Relaxed structures: P63mc ZnO(10-10) on Pna21 ZnSiN2(100)

2 cells of ZnO(10-10) on 1 of ZnSiN2(100), with [0001] along [001]; the film is strained by −3.4% and −3.5% in the plane and +4.1% along its normal. The learned potential PET-MAD placed the film on the substrate, for up to three pairs of terminations. DFT then relaxed up to 6 Å on each side of the interface, with the rest of the substrate held and the rest of the film rigid, and the same atoms of each slab alone.

The interface (28 N, 32 O, 14 Si and 46 Zn atoms), relaxed in r2SCAN+rVV10:
120
Lattice="5.0186 0 0 0 6.2443 0 0 0 53.76" pbc="T T F"
N 0.488 5.348 6.935
N 0.771 2.506 7.245
Zn 2.351 5.465 7.171
Si 2.385 2.41 7.494
N 3.296 3.793 7.713
Zn 5.017 0.754 7.763
Si 0.037 3.984 7.788
N 3.017 0.945 8.055
N 0.461 4.049 9.539
Zn 2.489 3.928 9.739
N 0.776 0.621 9.82
Si 2.495 0.767 9.756
N 3.289 5.623 10.393
Zn 0.011 2.342 10.518
Si 0.016 5.458 10.466
N 2.993 2.179 10.654
N 0.476 5.296 12.148
Si 2.506 2.341 12.332
Zn 2.51 5.467 12.275
N 0.771 2.505 12.42
N 3.28 3.739 13.003
Zn 0 0.777 13.148
Si 5.015 3.903 13.091
N 2.985 0.948 13.275
N 0.476 4.071 14.762
Si 2.506 0.781 14.946
Zn 2.51 3.899 14.89
N 0.771 0.617 15.035
N 3.28 5.627 15.617
Si 5.015 5.463 15.706
Zn 0 2.345 15.762
N 2.985 2.174 15.889
N 0.476 5.296 17.377
Zn 2.51 5.467 17.504
Si 2.506 2.341 17.561
N 0.771 2.505 17.649
N 3.28 3.739 18.232
Si 5.015 3.903 18.32
Zn 0 0.777 18.377
N 2.985 0.948 18.504
N 0.477 4.067 19.993
Zn 2.504 3.908 20.105
Si 2.51 0.787 20.176
N 0.772 0.611 20.276
N 3.283 5.622 20.828
Si 5.012 5.454 20.941
Zn 5.013 2.34 20.979
N 2.98 2.205 21.09
N 0.466 5.266 22.63
Zn 2.499 5.451 22.712
Si 2.504 2.293 22.777
N 0.765 2.488 22.874
N 3.261 3.716 23.506
Si 4.996 3.864 23.527
Zn 4.968 0.767 23.573
N 3.001 0.887 23.592
O 0.445 3.988 25.163
Zn 2.497 3.92 25.327
Zn 2.451 0.824 25.426
O 0.486 0.807 25.505
Zn 4.915 2.385 26.41
O 2.951 5.446 26.446
Zn 4.908 5.499 26.437
O 2.963 2.422 26.489
O 0.441 2.395 28.28
Zn 2.406 2.381 28.335
O 0.444 5.481 28.294
Zn 2.409 5.487 28.31
O 2.957 0.806 29.348
Zn 4.924 0.819 29.326
Zn 4.913 3.934 29.348
O 2.954 3.941 29.364
O 0.442 0.815 31.207
Zn 2.407 0.811 31.218
O 0.442 3.937 31.207
Zn 2.407 3.933 31.218
Zn 4.917 2.374 32.249
Zn 4.917 5.496 32.249
O 2.951 2.375 32.259
O 2.951 5.497 32.259
O 0.442 2.376 34.12
Zn 2.407 2.372 34.131
O 0.442 5.498 34.12
Zn 2.407 5.494 34.131
O 2.951 0.814 35.172
Zn 4.917 0.812 35.162
O 2.951 3.936 35.172
Zn 4.917 3.935 35.162
O 0.442 0.815 37.033
Zn 2.407 0.811 37.044
O 0.442 3.937 37.033
Zn 2.407 3.933 37.044
O 2.951 2.374 38.085
Zn 4.917 2.374 38.075
O 2.951 5.497 38.085
Zn 4.917 5.496 38.075
O 0.442 2.376 39.946
O 0.442 5.498 39.946
Zn 2.407 2.372 39.956
Zn 2.407 5.494 39.956
O 2.951 0.814 40.998
Zn 4.917 0.812 40.988
O 2.951 3.936 40.998
Zn 4.917 3.935 40.988
O 0.458 0.817 42.842
O 0.458 3.939 42.842
Zn 2.426 0.814 42.885
Zn 2.426 3.937 42.885
Zn 4.905 2.378 43.841
Zn 4.905 5.5 43.841
O 2.953 2.376 43.928
O 2.953 5.498 43.928
O 0.461 2.382 45.727
O 0.461 5.505 45.727
Zn 2.403 2.38 45.87
Zn 2.403 5.503 45.87
Zn 4.72 0.821 46.498
Zn 4.72 3.943 46.498
O 2.917 0.819 46.837
O 2.917 3.941 46.837

The strained slab of P63mc ZnO(10-10) alone (32 O and 32 Zn atoms), relaxed in r2SCAN+rVV10:
64
Lattice="5.0186 0 0 0 6.2443 0 0 0 34.56" pbc="T T F"
O 0.443 0.816 6.545
O 0.443 3.937 6.545
Zn 2.246 0.816 6.886
Zn 2.246 3.938 6.886
Zn 4.948 2.377 7.513
Zn 4.948 5.499 7.512
O 3.005 2.377 7.657
O 3.004 5.499 7.657
O 0.477 2.373 9.455
Zn 2.429 2.372 9.543
O 0.478 5.496 9.455
Zn 2.429 5.494 9.543
O 3.003 0.812 10.541
Zn 4.97 0.812 10.498
O 3.003 3.933 10.541
Zn 4.969 3.935 10.498
O 0.478 0.812 12.385
Zn 2.443 0.807 12.395
O 0.478 3.934 12.385
Zn 2.443 3.929 12.395
O 2.986 2.371 13.437
Zn 4.952 2.37 13.427
O 2.986 5.493 13.437
Zn 4.952 5.492 13.427
O 0.478 2.373 15.298
Zn 2.443 2.368 15.308
O 0.478 5.495 15.298
Zn 2.443 5.49 15.308
O 2.986 0.81 16.349
Zn 4.952 0.809 16.34
O 2.986 3.932 16.349
Zn 4.952 3.931 16.34
O 0.478 0.812 18.211
Zn 2.443 0.807 18.221
O 0.478 3.934 18.211
Zn 2.443 3.929 18.221
O 2.986 2.371 19.262
Zn 4.952 2.37 19.253
O 2.986 5.493 19.262
Zn 4.952 5.492 19.253
O 0.478 2.373 21.124
Zn 2.443 2.368 21.134
O 0.478 5.495 21.124
Zn 2.443 5.49 21.134
O 2.986 0.81 22.175
Zn 4.952 0.809 22.165
O 2.986 3.932 22.175
Zn 4.952 3.931 22.165
O 0.494 0.814 24.02
O 0.494 3.936 24.02
Zn 2.461 0.811 24.062
Zn 2.461 3.933 24.062
Zn 4.94 2.374 25.018
Zn 4.94 5.496 25.018
O 2.988 2.373 25.105
O 2.988 5.495 25.105
O 0.496 2.379 26.904
O 0.496 5.501 26.904
Zn 2.438 2.377 27.048
Zn 2.438 5.499 27.048
Zn 4.755 0.818 27.675
Zn 4.755 3.94 27.675
O 2.952 0.815 28.015
O 2.952 3.938 28.015
